Relaxed structures from a DFT study of a neutral P atom on N's site in clean GaN(10-10)

They can include metastable forms and reference structures, such as a clean host or a free molecule. Learned potentials proposed many of the starting structures, and made any amorphous part.

A slab (Ga80H16N79P), relaxed in r2SCAN+rVV10 with the first 48 atoms held:
176
Lattice="12.7076 0 0 0 10.3482 0 0 0 25" pbc="T T F"
H 0 4.658 6
H 3.177 4.658 6
H 6.354 4.658 6
H 9.531 4.658 6
H 0 9.832 6
H 3.177 9.832 6
H 6.354 9.832 6
H 9.531 9.832 6
H 0 2.281 6.529
H 3.177 2.281 6.529
H 6.354 2.281 6.529
H 9.531 2.281 6.529
H 0 7.455 6.529
H 3.177 7.455 6.529
H 6.354 7.455 6.529
H 9.531 7.455 6.529
Ga 0 0 7.483
Ga 3.177 0 7.483
Ga 6.354 0 7.483
Ga 9.531 0 7.483
N 0 1.949 7.483
N 3.177 1.949 7.483
N 6.354 1.949 7.483
N 9.531 1.949 7.483
Ga 0 5.174 7.483
Ga 3.177 5.174 7.483
Ga 6.354 5.174 7.483
Ga 9.531 5.174 7.483
N 0 7.123 7.483
N 3.177 7.123 7.483
N 6.354 7.123 7.483
N 9.531 7.123 7.483
Ga 1.589 2.587 8.4
Ga 4.765 2.587 8.4
Ga 7.942 2.587 8.4
Ga 11.119 2.587 8.4
N 1.589 4.536 8.4
N 4.765 4.536 8.4
N 7.942 4.536 8.4
N 11.119 4.536 8.4
Ga 1.589 7.761 8.4
Ga 4.765 7.761 8.4
Ga 7.942 7.761 8.4
Ga 11.119 7.761 8.4
N 1.589 9.71 8.4
N 4.765 9.71 8.4
N 7.942 9.71 8.4
N 11.119 9.71 8.4
N 1.589 1.931 10.217
N 4.765 1.931 10.217
N 7.941 1.931 10.217
N 11.119 1.932 10.218
Ga 1.59 5.148 10.23
Ga 4.765 5.148 10.23
Ga 7.941 5.148 10.23
Ga 11.119 5.147 10.232
N 1.589 7.105 10.217
N 4.765 7.105 10.217
N 7.941 7.105 10.217
N 11.119 7.104 10.217
Ga 1.589 10.322 10.229
Ga 4.765 10.322 10.229
Ga 7.942 10.322 10.229
Ga 11.119 10.322 10.229
Ga 0.001 2.571 11.145
Ga 3.177 2.571 11.146
Ga 6.353 2.571 11.146
Ga 9.529 2.571 11.145
Ga 0.001 7.745 11.143
Ga 3.177 7.745 11.144
Ga 6.353 7.745 11.144
Ga 9.53 7.745 11.143
N 0.003 4.518 11.158
N 3.178 4.519 11.161
N 6.352 4.519 11.161
N 9.528 4.518 11.158
N 0 9.692 11.155
N 3.177 9.692 11.156
N 6.354 9.692 11.156
N 9.53 9.692 11.155
N 0.003 1.93 12.979
N 3.178 1.93 12.979
N 6.352 1.93 12.979
N 9.527 1.93 12.979
Ga 0.006 5.151 12.992
Ga 3.18 5.153 12.995
Ga 6.351 5.153 12.995
Ga 9.525 5.151 12.992
N 0.002 7.102 12.976
N 3.178 7.104 12.978
N 6.353 7.104 12.978
N 9.529 7.102 12.976
Ga 0.001 10.327 12.987
Ga 3.177 10.327 12.988
Ga 6.354 10.327 12.988
Ga 9.53 10.327 12.987
Ga 1.592 2.573 13.894
Ga 4.765 2.573 13.894
Ga 7.939 2.573 13.894
Ga 11.119 2.571 13.886
N 1.596 4.519 13.916
N 4.765 4.52 13.922
N 7.935 4.519 13.916
N 11.119 4.517 13.893
Ga 1.589 7.746 13.888
Ga 4.765 7.747 13.889
Ga 7.942 7.746 13.888
Ga 11.119 7.747 13.884
N 1.589 9.693 13.902
N 4.765 9.693 13.901
N 7.942 9.693 13.902
N 11.119 9.693 13.899
N 1.595 1.931 15.737
N 4.765 1.928 15.733
N 7.935 1.931 15.737
N 11.119 1.924 15.726
Ga 11.119 5.144 15.737
N 1.59 7.096 15.728
N 4.765 7.101 15.731
N 7.941 7.096 15.728
N 11.119 7.1 15.724
Ga 4.765 10.32 15.749
Ga 11.119 10.317 15.748
Ga 1.597 5.141 15.768
Ga 4.765 5.149 15.774
Ga 7.934 5.141 15.768
Ga 1.588 10.322 15.75
Ga 7.943 10.322 15.75
Ga -0.001 2.585 16.604
Ga 3.187 2.581 16.626
Ga 6.344 2.581 16.626
Ga 9.532 2.585 16.604
N 9.536 4.522 16.642
N 12.703 4.522 16.642
Ga 0 7.76 16.6
Ga 3.175 7.765 16.602
Ga 6.356 7.765 16.602
Ga 9.531 7.76 16.6
N 0 9.696 16.65
N 3.177 9.699 16.647
N 6.354 9.699 16.647
N 9.531 9.696 16.65
N 3.191 4.524 16.705
N 6.34 4.524 16.705
N 3.183 1.897 18.5
N 6.348 1.897 18.5
N 9.536 1.899 18.492
N 12.703 1.899 18.492
N 3.165 7.093 18.486
N 6.366 7.093 18.486
N 9.535 7.08 18.492
N 12.703 7.08 18.492
Ga 3.124 5.145 18.626
Ga 6.407 5.145 18.626
Ga 9.557 5.133 18.565
Ga 12.682 5.133 18.566
Ga 3.173 10.297 18.574
Ga 6.358 10.297 18.574
Ga 9.535 10.308 18.579
Ga 12.704 10.308 18.579
Ga 1.585 2.712 19.133
Ga 7.946 2.712 19.133
Ga 11.119 2.721 19.134
Ga 1.578 7.905 19.132
Ga 4.765 7.888 19.141
Ga 7.953 7.904 19.132
Ga 11.119 7.9 19.133
Ga 4.765 2.618 19.281
N 1.53 4.5 19.373
N 8.001 4.5 19.373
N 11.119 4.511 19.387
N 1.584 9.695 19.384
N 4.765 9.686 19.375
N 7.946 9.695 19.384
N 11.119 9.69 19.385
P 4.766 4.646 20.194

A slab (Ga80H16N79P), relaxed in r2SCAN+rVV10 with the first 48 atoms held:
176
Lattice="12.7076 0 0 0 10.3482 0 0 0 25" pbc="T T F"
H 0 4.658 6
H 3.177 4.658 6
H 6.354 4.658 6
H 9.531 4.658 6
H 0 9.832 6
H 3.177 9.832 6
H 6.354 9.832 6
H 9.531 9.832 6
H 0 2.281 6.529
H 3.177 2.281 6.529
H 6.354 2.281 6.529
H 9.531 2.281 6.529
H 0 7.455 6.529
H 3.177 7.455 6.529
H 6.354 7.455 6.529
H 9.531 7.455 6.529
Ga 0 0 7.483
Ga 3.177 0 7.483
Ga 6.354 0 7.483
Ga 9.531 0 7.483
N 0 1.949 7.483
N 3.177 1.949 7.483
N 6.354 1.949 7.483
N 9.531 1.949 7.483
Ga 0 5.174 7.483
Ga 3.177 5.174 7.483
Ga 6.354 5.174 7.483
Ga 9.531 5.174 7.483
N 0 7.123 7.483
N 3.177 7.123 7.483
N 6.354 7.123 7.483
N 9.531 7.123 7.483
Ga 1.589 2.587 8.4
Ga 4.765 2.587 8.4
Ga 7.942 2.587 8.4
Ga 11.119 2.587 8.4
N 1.589 4.536 8.4
N 4.765 4.536 8.4
N 7.942 4.536 8.4
N 11.119 4.536 8.4
Ga 1.589 7.761 8.4
Ga 4.765 7.761 8.4
Ga 7.942 7.761 8.4
Ga 11.119 7.761 8.4
N 1.589 9.71 8.4
N 4.765 9.71 8.4
N 7.942 9.71 8.4
N 11.119 9.71 8.4
N 1.59 1.931 10.218
N 4.764 1.931 10.218
N 7.942 1.931 10.218
N 11.12 1.931 10.218
Ga 1.589 5.147 10.229
Ga 4.764 5.147 10.229
Ga 7.942 5.148 10.229
Ga 11.12 5.148 10.229
N 1.589 7.105 10.216
N 4.764 7.105 10.216
N 7.942 7.105 10.215
N 11.12 7.105 10.215
Ga 1.589 10.322 10.231
Ga 4.765 10.322 10.231
Ga 7.941 10.322 10.231
Ga 11.12 10.322 10.231
Ga 0.001 2.57 11.146
Ga 3.177 2.57 11.149
Ga 6.352 2.57 11.146
Ga 9.531 2.57 11.147
Ga 0.001 7.746 11.142
Ga 3.177 7.745 11.145
Ga 6.353 7.746 11.142
Ga 9.531 7.747 11.139
N 0.001 4.518 11.155
N 3.177 4.517 11.158
N 6.353 4.518 11.155
N 9.531 4.517 11.153
N 0.001 9.693 11.16
N 3.177 9.692 11.162
N 6.353 9.693 11.16
N 9.531 9.694 11.159
N 0.003 1.929 12.98
N 3.177 1.928 12.984
N 6.351 1.929 12.98
N 9.531 1.931 12.983
Ga 0.003 5.153 12.986
Ga 3.177 5.15 12.991
Ga 6.351 5.153 12.986
Ga 9.531 5.153 12.982
N 0.001 7.104 12.973
N 3.177 7.102 12.978
N 6.353 7.104 12.973
N 9.531 7.104 12.969
Ga 0.004 10.326 12.996
Ga 3.177 10.325 12.997
Ga 6.35 10.326 12.996
Ga 9.531 10.328 12.994
Ga 1.589 2.568 13.898
Ga 4.765 2.568 13.898
Ga 7.938 2.572 13.891
Ga 11.124 2.572 13.891
N 1.589 4.515 13.906
N 4.765 4.515 13.906
N 7.942 4.518 13.896
N 11.119 4.518 13.896
Ga 1.587 7.748 13.887
Ga 4.766 7.748 13.887
Ga 7.944 7.749 13.879
Ga 11.118 7.749 13.879
N 1.59 9.695 13.919
N 4.764 9.695 13.919
N 7.94 9.696 13.91
N 11.121 9.696 13.91
N 1.594 1.925 15.743
N 4.76 1.925 15.743
N 7.935 1.93 15.735
N 11.127 1.93 15.735
Ga 7.944 5.146 15.739
Ga 11.118 5.146 15.739
N 1.574 7.094 15.722
N 4.78 7.094 15.723
N 7.944 7.103 15.714
N 11.117 7.103 15.714
Ga 1.581 5.144 15.75
Ga 4.773 5.144 15.75
Ga 1.601 10.315 15.779
Ga 4.753 10.315 15.779
Ga 7.938 10.324 15.762
Ga 11.123 10.324 15.762
Ga 0.009 2.572 16.636
Ga 3.177 2.613 16.623
Ga 6.344 2.572 16.636
Ga 9.531 2.593 16.588
N 6.36 4.509 16.647
N 9.531 4.531 16.65
N 12.702 4.509 16.646
Ga 3.177 7.717 16.593
Ga 6.363 7.785 16.589
Ga 9.531 7.762 16.592
Ga 12.698 7.785 16.589
N 3.177 4.542 16.659
N 3.177 9.643 16.674
N 0.003 9.719 16.681
N 6.351 9.719 16.681
N 9.531 9.698 16.657
N 6.426 7.079 18.44
N 12.636 7.079 18.44
N 9.531 1.895 18.47
Ga 6.421 5.171 18.528
Ga 12.64 5.171 18.528
N 3.177 7.04 18.471
N 9.531 7.094 18.489
N 6.398 1.919 18.552
N 12.663 1.919 18.552
Ga 3.177 5.104 18.587
Ga 9.531 5.155 18.577
Ga 0.025 10.294 18.639
Ga 6.329 10.294 18.639
Ga 9.531 10.31 18.583
Ga 3.177 9.989 18.664
P 3.177 1.85 18.868
Ga 7.993 2.728 19.131
Ga 11.069 2.728 19.131
Ga 7.959 7.926 19.133
Ga 11.102 7.926 19.133
Ga 1.544 7.729 19.158
Ga 4.81 7.729 19.158
Ga 1.339 2.909 19.398
Ga 5.015 2.909 19.397
N 7.959 4.516 19.39
N 11.102 4.516 19.39
N 1.521 4.707 19.439
N 4.833 4.707 19.439
N 1.542 9.512 19.445
N 4.812 9.512 19.445
N 7.949 9.71 19.408
N 11.112 9.71 19.408

A slab (Ga80H16N79P), relaxed in r2SCAN+rVV10 with the first 48 atoms held:
176
Lattice="12.7076 0 0 0 10.3482 0 0 0 25" pbc="T T F"
H 0 4.658 6
H 3.177 4.658 6
H 6.354 4.658 6
H 9.531 4.658 6
H 0 9.832 6
H 3.177 9.832 6
H 6.354 9.832 6
H 9.531 9.832 6
H 0 2.281 6.529
H 3.177 2.281 6.529
H 6.354 2.281 6.529
H 9.531 2.281 6.529
H 0 7.455 6.529
H 3.177 7.455 6.529
H 6.354 7.455 6.529
H 9.531 7.455 6.529
Ga 0 0 7.483
Ga 3.177 0 7.483
Ga 6.354 0 7.483
Ga 9.531 0 7.483
N 0 1.949 7.483
N 3.177 1.949 7.483
N 6.354 1.949 7.483
N 9.531 1.949 7.483
Ga 0 5.174 7.483
Ga 3.177 5.174 7.483
Ga 6.354 5.174 7.483
Ga 9.531 5.174 7.483
N 0 7.123 7.483
N 3.177 7.123 7.483
N 6.354 7.123 7.483
N 9.531 7.123 7.483
Ga 1.589 2.587 8.4
Ga 4.765 2.587 8.4
Ga 7.942 2.587 8.4
Ga 11.119 2.587 8.4
N 1.589 4.536 8.4
N 4.765 4.536 8.4
N 7.942 4.536 8.4
N 11.119 4.536 8.4
Ga 1.589 7.761 8.4
Ga 4.765 7.761 8.4
Ga 7.942 7.761 8.4
Ga 11.119 7.761 8.4
N 1.589 9.71 8.4
N 4.765 9.71 8.4
N 7.942 9.71 8.4
N 11.119 9.71 8.4
N 1.59 1.931 10.219
N 4.764 1.931 10.219
N 7.944 1.93 10.217
N 11.118 1.93 10.217
Ga 1.589 5.148 10.23
Ga 4.765 5.148 10.23
Ga 7.948 5.149 10.224
Ga 11.114 5.149 10.224
N 1.588 7.106 10.219
N 4.766 7.106 10.219
N 7.944 7.106 10.218
N 11.117 7.106 10.218
Ga 1.589 10.322 10.231
Ga 4.765 10.322 10.231
Ga 7.944 10.322 10.23
Ga 11.118 10.322 10.23
Ga -0.001 2.569 11.146
Ga 6.355 2.569 11.146
Ga 9.531 2.57 11.148
N 6.362 4.515 11.139
N 12.699 4.515 11.139
Ga 3.177 7.743 11.149
Ga 6.356 7.748 11.144
Ga 9.531 7.747 11.149
Ga 12.705 7.748 11.144
Ga 3.177 2.574 11.151
N 3.177 4.52 11.162
N 9.531 4.519 11.159
N -0.001 9.694 11.159
N 3.177 9.692 11.161
N 6.355 9.694 11.159
N 9.531 9.693 11.162
N 3.177 1.937 12.989
N 6.357 1.931 12.981
N 9.531 1.93 12.983
N 12.704 1.931 12.981
Ga 3.177 5.146 13.002
Ga 6.379 5.151 12.96
Ga 9.531 5.153 12.992
Ga 12.683 5.151 12.96
N 3.177 7.097 12.987
N 6.36 7.103 12.978
N 9.531 7.105 12.984
N 12.702 7.103 12.978
Ga 3.177 10.333 12.993
Ga 6.357 10.33 12.992
Ga 9.531 10.326 12.996
Ga 12.704 10.33 12.992
Ga 1.584 2.562 13.908
Ga 4.77 2.562 13.908
Ga 7.944 2.573 13.898
Ga 11.118 2.573 13.898
N 1.553 4.514 13.869
N 4.801 4.514 13.869
N 7.947 4.521 13.913
N 11.114 4.521 13.913
Ga 7.943 7.747 13.9
Ga 11.119 7.747 13.9
Ga 1.585 7.757 13.881
Ga 4.768 7.757 13.881
N 1.589 9.691 13.898
N 4.765 9.691 13.898
N 7.941 9.693 13.914
N 11.12 9.693 13.914
N 1.559 1.849 15.729
N 4.795 1.849 15.729
N 7.943 1.928 15.74
N 11.118 1.928 15.74
Ga 1.419 5.21 15.675
Ga 4.935 5.21 15.675
N 7.949 7.1 15.744
N 11.112 7.1 15.744
N 1.555 7.155 15.733
N 4.799 7.155 15.733
Ga 7.973 5.144 15.769
Ga 11.088 5.144 15.769
Ga 1.575 10.253 15.764
Ga 4.779 10.253 15.764
Ga 7.945 10.323 15.764
Ga 11.117 10.323 15.764
Ga 3.177 2.342 16.643
Ga 0.005 2.582 16.619
Ga 6.349 2.582 16.619
Ga 9.531 2.583 16.62
Ga 6.377 7.771 16.641
Ga 9.531 7.77 16.622
Ga 12.684 7.771 16.641
N 6.413 4.522 16.691
N 9.531 4.517 16.681
N 12.649 4.522 16.691
Ga 3.177 7.703 16.663
N 3.177 9.664 16.701
N 6.372 9.697 16.689
N 9.531 9.704 16.67
N 12.689 9.697 16.689
P 3.177 4.556 16.829
N 0.007 1.929 18.515
N 6.347 1.929 18.515
N 9.531 1.91 18.515
N 0.005 7.077 18.535
N 6.349 7.077 18.535
N 9.531 7.086 18.516
N 3.177 1.859 18.599
Ga 0.011 5.129 18.643
Ga 6.343 5.129 18.643
Ga 9.531 5.139 18.606
Ga 6.362 10.332 18.607
Ga 9.531 10.314 18.6
Ga 12.7 10.332 18.607
N 3.177 7.12 18.666
Ga 3.177 10.279 18.662
Ga 3.177 5.205 19.041
Ga 1.595 2.727 19.195
Ga 4.759 2.727 19.195
Ga 7.944 2.736 19.153
Ga 11.117 2.736 19.153
Ga 1.559 7.933 19.209
Ga 4.795 7.933 19.209
Ga 7.945 7.902 19.16
Ga 11.117 7.902 19.16
N 7.95 4.524 19.415
N 11.112 4.524 19.415
N 1.562 9.719 19.443
N 4.791 9.719 19.443
N 7.945 9.695 19.402
N 11.117 9.695 19.402
N 1.526 4.498 19.617
N 4.828 4.498 19.617

A slab (Ga80H16N79P), relaxed in r2SCAN+rVV10 with the first 48 atoms held:
176
Lattice="12.7076 0 0 0 10.3482 0 0 0 25" pbc="T T F"
H 0 4.658 6
H 3.177 4.658 6
H 6.354 4.658 6
H 9.531 4.658 6
H 0 9.832 6
H 3.177 9.832 6
H 6.354 9.832 6
H 9.531 9.832 6
H 0 2.281 6.529
H 3.177 2.281 6.529
H 6.354 2.281 6.529
H 9.531 2.281 6.529
H 0 7.455 6.529
H 3.177 7.455 6.529
H 6.354 7.455 6.529
H 9.531 7.455 6.529
Ga 0 0 7.483
Ga 3.177 0 7.483
Ga 6.354 0 7.483
Ga 9.531 0 7.483
N 0 1.949 7.483
N 3.177 1.949 7.483
N 6.354 1.949 7.483
N 9.531 1.949 7.483
Ga 0 5.174 7.483
Ga 3.177 5.174 7.483
Ga 6.354 5.174 7.483
Ga 9.531 5.174 7.483
N 0 7.123 7.483
N 3.177 7.123 7.483
N 6.354 7.123 7.483
N 9.531 7.123 7.483
Ga 1.589 2.587 8.4
Ga 4.765 2.587 8.4
Ga 7.942 2.587 8.4
Ga 11.119 2.587 8.4
N 1.589 4.536 8.4
N 4.765 4.536 8.4
N 7.942 4.536 8.4
N 11.119 4.536 8.4
Ga 1.589 7.761 8.4
Ga 4.765 7.761 8.4
Ga 7.942 7.761 8.4
Ga 11.119 7.761 8.4
N 1.589 9.71 8.4
N 4.765 9.71 8.4
N 7.942 9.71 8.4
N 11.119 9.71 8.4
N 1.571 1.925 10.205
N 4.765 1.93 10.212
N 7.96 1.925 10.205
N 11.119 1.931 10.221
Ga 4.765 5.148 10.231
Ga 11.119 5.147 10.233
Ga 1.583 5.151 10.229
Ga 7.947 5.151 10.229
N 1.585 7.107 10.218
N 4.765 7.105 10.221
N 7.946 7.107 10.218
N 11.119 7.105 10.22
Ga 1.585 10.318 10.232
Ga 4.765 10.319 10.232
Ga 7.946 10.318 10.232
Ga 11.119 10.321 10.234
Ga 3.155 2.568 11.11
Ga 6.376 2.568 11.11
Ga 3.174 7.748 11.146
Ga 6.357 7.748 11.146
Ga 9.534 2.57 11.155
Ga 12.704 2.569 11.155
N -0.001 4.519 11.166
N 3.172 4.516 11.153
N 6.359 4.516 11.153
N 9.531 4.519 11.166
Ga 9.533 7.745 11.153
Ga 12.706 7.745 11.153
N -0.001 9.692 11.169
N 3.175 9.692 11.161
N 6.355 9.693 11.161
N 9.532 9.692 11.169
N 3.148 1.925 12.929
N 6.383 1.925 12.929
N 9.532 1.931 12.992
N 12.706 1.931 12.992
Ga 9.533 5.149 13.002
Ga 12.706 5.149 13.001
Ga 3.153 5.162 12.984
Ga 6.378 5.161 12.984
N 3.155 7.099 12.977
N 6.376 7.099 12.977
N 9.532 7.103 12.989
N 12.706 7.103 12.989
Ga 0 10.329 13.004
Ga 3.186 10.317 13.002
Ga 6.345 10.316 13.002
Ga 9.531 10.329 13.005
Ga 4.765 2.652 13.699
Ga 1.591 2.562 13.915
Ga 7.94 2.562 13.915
Ga 11.119 2.57 13.91
N 1.586 4.509 13.923
N 7.945 4.509 13.924
N 11.119 4.519 13.926
N 4.765 4.577 13.881
Ga 4.765 7.675 13.885
Ga 11.119 7.746 13.905
Ga 1.583 7.756 13.904
Ga 7.948 7.756 13.904
N 4.765 9.608 13.886
N 1.591 9.703 13.927
N 7.939 9.703 13.927
N 11.119 9.693 13.923
N 1.563 7.095 15.739
N 7.968 7.095 15.739
N 11.119 7.103 15.75
N 1.52 1.921 15.77
P 4.766 1.896 15.784
N 8.011 1.921 15.77
N 11.119 1.92 15.752
Ga 4.765 5.093 15.787
Ga 11.119 5.148 15.777
Ga 1.557 5.155 15.765
Ga 7.974 5.155 15.766
N 4.766 7.068 15.759
Ga 4.765 10.03 15.788
Ga 1.591 10.307 15.79
Ga 7.939 10.306 15.79
Ga 11.119 10.315 15.777
Ga 9.537 7.767 16.633
Ga 12.701 7.767 16.633
Ga 9.569 2.585 16.655
Ga 12.669 2.586 16.655
N 9.542 4.521 16.692
N 12.697 4.522 16.693
N 3.129 4.594 16.723
N 6.401 4.594 16.723
Ga 3.151 7.674 16.657
Ga 6.38 7.674 16.658
N 3.135 9.599 16.713
N 6.396 9.599 16.713
N 9.537 9.699 16.692
N 12.702 9.7 16.692
Ga 2.97 2.678 16.779
Ga 6.561 2.677 16.779
N 0 7.081 18.524
N 9.531 7.081 18.524
N 3.117 1.905 18.631
N 6.413 1.904 18.631
N 9.542 1.908 18.557
N 12.697 1.908 18.557
Ga 9.534 5.138 18.617
Ga 12.704 5.139 18.618
N 3.175 7.075 18.575
N 6.355 7.075 18.575
Ga 3.162 10.301 18.62
Ga 6.369 10.3 18.62
Ga 9.534 10.307 18.625
Ga 12.704 10.307 18.625
Ga 3.17 5.141 18.668
Ga 6.362 5.14 18.667
Ga 4.765 2.693 19.163
Ga 11.119 2.732 19.197
Ga 1.58 7.902 19.182
Ga 4.765 7.915 19.176
Ga 7.951 7.901 19.181
Ga 11.119 7.896 19.165
Ga 1.545 2.726 19.28
Ga 7.985 2.724 19.28
N 4.766 4.485 19.412
N 11.118 4.526 19.428
N 1.579 9.69 19.437
N 4.765 9.708 19.411
N 7.952 9.689 19.438
N 11.119 9.685 19.425
N 1.571 4.528 19.451
N 7.96 4.526 19.453

A slab (Ga80H16N79P), relaxed in r2SCAN+rVV10 with the first 48 atoms held:
176
Lattice="12.7076 0 0 0 10.3482 0 0 0 25" pbc="T T F"
H 0 4.658 6
H 3.177 4.658 6
H 6.354 4.658 6
H 9.531 4.658 6
H 0 9.832 6
H 3.177 9.832 6
H 6.354 9.832 6
H 9.531 9.832 6
H 0 2.281 6.529
H 3.177 2.281 6.529
H 6.354 2.281 6.529
H 9.531 2.281 6.529
H 0 7.455 6.529
H 3.177 7.455 6.529
H 6.354 7.455 6.529
H 9.531 7.455 6.529
Ga 0 0 7.483
Ga 3.177 0 7.483
Ga 6.354 0 7.483
Ga 9.531 0 7.483
N 0 1.949 7.483
N 3.177 1.949 7.483
N 6.354 1.949 7.483
N 9.531 1.949 7.483
Ga 0 5.174 7.483
Ga 3.177 5.174 7.483
Ga 6.354 5.174 7.483
Ga 9.531 5.174 7.483
N 0 7.123 7.483
N 3.177 7.123 7.483
N 6.354 7.123 7.483
N 9.531 7.123 7.483
Ga 1.589 2.587 8.4
Ga 4.765 2.587 8.4
Ga 7.942 2.587 8.4
Ga 11.119 2.587 8.4
N 1.589 4.536 8.4
N 4.765 4.536 8.4
N 7.942 4.536 8.4
N 11.119 4.536 8.4
Ga 1.589 7.761 8.4
Ga 4.765 7.761 8.4
Ga 7.942 7.761 8.4
Ga 11.119 7.761 8.4
N 1.589 9.71 8.4
N 4.765 9.71 8.4
N 7.942 9.71 8.4
N 11.119 9.71 8.4
N 1.561 1.922 10.186
N 4.793 1.922 10.186
N 7.944 1.933 10.224
N 11.117 1.933 10.224
Ga 7.945 5.144 10.236
Ga 11.117 5.144 10.236
Ga 1.564 5.16 10.227
Ga 4.79 5.16 10.227
N 1.566 7.101 10.216
N 4.788 7.101 10.216
N 7.944 7.105 10.222
N 11.117 7.105 10.222
Ga 1.597 10.306 10.241
Ga 4.757 10.306 10.241
Ga 7.942 10.324 10.236
Ga 11.119 10.324 10.236
Ga 3.177 2.652 10.965
N 3.177 4.58 11.136
Ga 3.177 7.67 11.14
N 3.177 9.601 11.136
Ga 6.357 2.561 11.172
Ga 9.531 2.568 11.159
Ga 12.704 2.561 11.172
N 6.358 4.51 11.176
N 9.531 4.519 11.175
N 12.703 4.51 11.176
Ga 9.531 7.744 11.157
Ga 6.362 7.753 11.158
Ga 12.699 7.754 11.158
N 0 9.702 11.178
N 6.353 9.702 11.178
N 9.531 9.693 11.171
P 3.177 1.9 13.031
N 6.428 1.924 13.018
N 9.531 1.921 12.995
N 12.633 1.924 13.017
Ga 3.177 5.103 13.024
Ga 6.386 5.162 13.004
Ga 9.531 5.157 13.011
Ga 12.675 5.162 13.004
N 3.177 7.073 13.008
N 6.379 7.099 12.988
N 9.531 7.106 12.997
N 12.682 7.099 12.988
Ga 3.177 10.038 13.021
Ga 0 10.315 13.025
Ga 6.354 10.315 13.025
Ga 9.531 10.32 13.01
Ga 7.987 2.57 13.937
Ga 11.075 2.57 13.937
N 7.956 4.517 13.944
N 11.106 4.517 13.944
Ga 1.561 7.67 13.937
Ga 4.793 7.67 13.937
Ga 7.95 7.749 13.921
Ga 11.112 7.749 13.921
N 7.949 9.692 13.941
N 11.112 9.692 13.941
N 1.541 4.581 13.967
N 4.812 4.581 13.967
N 1.546 9.601 13.962
N 4.808 9.601 13.962
Ga 1.383 2.654 14.053
Ga 4.971 2.654 14.053
N 1.538 1.923 15.85
N 4.817 1.923 15.85
N 7.955 1.926 15.786
N 11.106 1.927 15.787
Ga 7.946 5.144 15.796
Ga 11.115 5.144 15.796
Ga 1.578 5.152 15.83
Ga 4.775 5.152 15.83
N 1.584 7.095 15.798
N 4.77 7.095 15.798
N 7.943 7.1 15.766
N 11.118 7.1 15.766
Ga 1.577 10.308 15.789
Ga 4.777 10.307 15.788
Ga 7.947 10.316 15.795
Ga 11.114 10.316 15.794
Ga 9.531 7.76 16.649
Ga 3.177 2.576 16.652
Ga 6.393 2.583 16.717
Ga 9.53 2.588 16.678
Ga 12.669 2.584 16.716
N 3.177 4.513 16.701
N 6.369 4.521 16.719
N 9.531 4.525 16.709
N 12.693 4.522 16.719
Ga 3.177 7.77 16.652
Ga 6.363 7.764 16.657
Ga 12.699 7.765 16.657
N 3.177 9.708 16.69
N 6.363 9.699 16.709
N 9.531 9.697 16.707
N 12.698 9.699 16.709
N 3.177 7.079 18.544
N 9.532 7.08 18.542
N 3.177 1.906 18.556
N 6.369 1.904 18.599
N 9.531 1.908 18.573
N 12.692 1.905 18.6
Ga 3.178 5.132 18.632
Ga 6.361 5.136 18.646
Ga 9.53 5.137 18.636
Ga 12.701 5.136 18.646
N 6.357 7.08 18.551
N 12.704 7.08 18.551
Ga 3.177 10.31 18.625
Ga 6.359 10.305 18.642
Ga 9.53 10.307 18.639
Ga 12.702 10.306 18.642
Ga 1.59 2.723 19.195
Ga 4.764 2.723 19.196
Ga 7.951 2.728 19.232
Ga 11.11 2.729 19.232
Ga 1.588 7.897 19.181
Ga 4.765 7.897 19.181
Ga 7.946 7.896 19.188
Ga 11.116 7.897 19.188
N 1.589 4.517 19.43
N 4.767 4.516 19.432
N 1.59 9.688 19.426
N 4.764 9.688 19.426
N 7.946 9.686 19.444
N 11.116 9.687 19.443
N 7.948 4.523 19.454
N 11.113 4.525 19.452
